Relaxed structures from a DFT study of the aqueous cleavage of the B-O bond of [B(OH)3-OSiH3]⁻ (a cluster model of borosilicate glass) by H3PO4; 3 further explicit waters

They can include metastable forms and fragments. Learned potentials proposed many of the starting structures.

The reactants' complex (1 B, 15 H, 11 O, 1 P and 1 Si atoms, charge -1, singlet), relaxed in B3LYP-D4 in a continuum of water:
29
pbc="F F F"
O 0.751 -1.391 0.36
B 1.462 -0.751 -0.868
O 0.756 -1.219 -2.05
O 2.831 -1.19 -0.867
O 1.298 0.698 -0.746
Si 1.433 1.776 -1.986
O -1.805 -1.218 0.387
P -2.597 -0.56 -0.736
O -1.855 -0.859 -2.119
O -2.533 1.026 -0.545
O -4.03 -0.948 -0.894
O 1.335 -0.582 2.784
O -0.526 1.861 0.963
O -1.348 -0.087 2.798
H 1.067 -1.066 1.262
H 0.97 -2.139 -2.265
H 3.344 -0.765 -0.165
H 0.223 1.776 -2.845
H 2.617 1.481 -2.832
H 1.585 3.119 -1.378
H -0.27 -1.305 0.347
H -0.856 -0.973 -2.07
H -1.756 1.362 0.002
H 0.393 -0.368 2.988
H 1.796 0.271 2.796
H 0.204 1.379 0.51
H -0.744 1.321 1.751
H -2.078 -0.096 3.435
H -1.668 -0.553 1.983

The products' complex (1 B, 15 H, 11 O, 1 P and 1 Si atoms, charge -1, singlet), relaxed in B3LYP-D4 in a continuum of water:
29
pbc="F F F"
O -0.617 1.725 -1.948
B -0.937 1.061 -0.709
O -1.348 -0.367 -0.891
O -1.972 1.844 -0.061
O 0.614 -2.046 -1.354
Si 1.538 -1.831 -2.71
O -0.486 0.644 2.514
P 0.705 1.165 1.615
O 1.957 0.242 1.878
O 1.039 2.564 1.995
O 0.331 0.932 0.133
O 1.754 -2.228 1.105
O -1.706 -1.447 1.558
O -0.927 4.247 0.885
H 0.127 1.296 -2.394
H -0.17 3.811 1.333
H -2.334 1.387 0.71
H 2.836 -2.5 -2.458
H 1.751 -0.384 -2.973
H 0.893 -2.439 -3.902
H -0.939 -0.207 2.194
H 1.857 -0.728 1.587
H -2.087 -0.439 -1.512
H 1.158 -2.737 1.676
H 1.319 -2.215 0.215
H -1.166 -2.25 1.622
H -1.637 -1.159 0.61
H -1.394 3.474 0.493
H -0.158 -1.416 -1.21

An intermediate (1 B, 15 H, 11 O, 1 P and 1 Si atoms, charge -1, singlet), relaxed in B3LYP-D4 in a continuum of water:
29
pbc="F F F"
O -1.283 0.88 -1.927
B -0.492 1.821 -2.528
O -0.788 2.091 -3.851
O 0.537 2.49 -1.927
O 0.961 -1.721 -0.85
Si 1.091 -1.694 -2.499
O -0.726 1.723 2.4
P 0.268 1.011 1.394
O 1.21 0.182 2.374
O 1.03 2.069 0.651
O -0.493 0.038 0.496
O 2.849 -1.454 1.105
O -2.358 0.11 3.673
O -2.34 -1.615 1.573
H -1.024 0.644 -1.001
H -1.679 -1.035 1.114
H 0.691 2.289 -0.963
H 2.103 -2.718 -2.845
H 1.542 -0.367 -2.989
H -0.199 -2.032 -3.15
H -1.335 1.106 2.921
H 1.867 -0.424 1.909
H -0.209 2.77 -4.228
H 3.633 -0.993 0.768
H 2.287 -1.624 0.31
H -1.939 -0.316 4.437
H -2.442 -0.602 2.987
H -3.139 -1.573 1.025
H 0.379 -1.057 -0.379
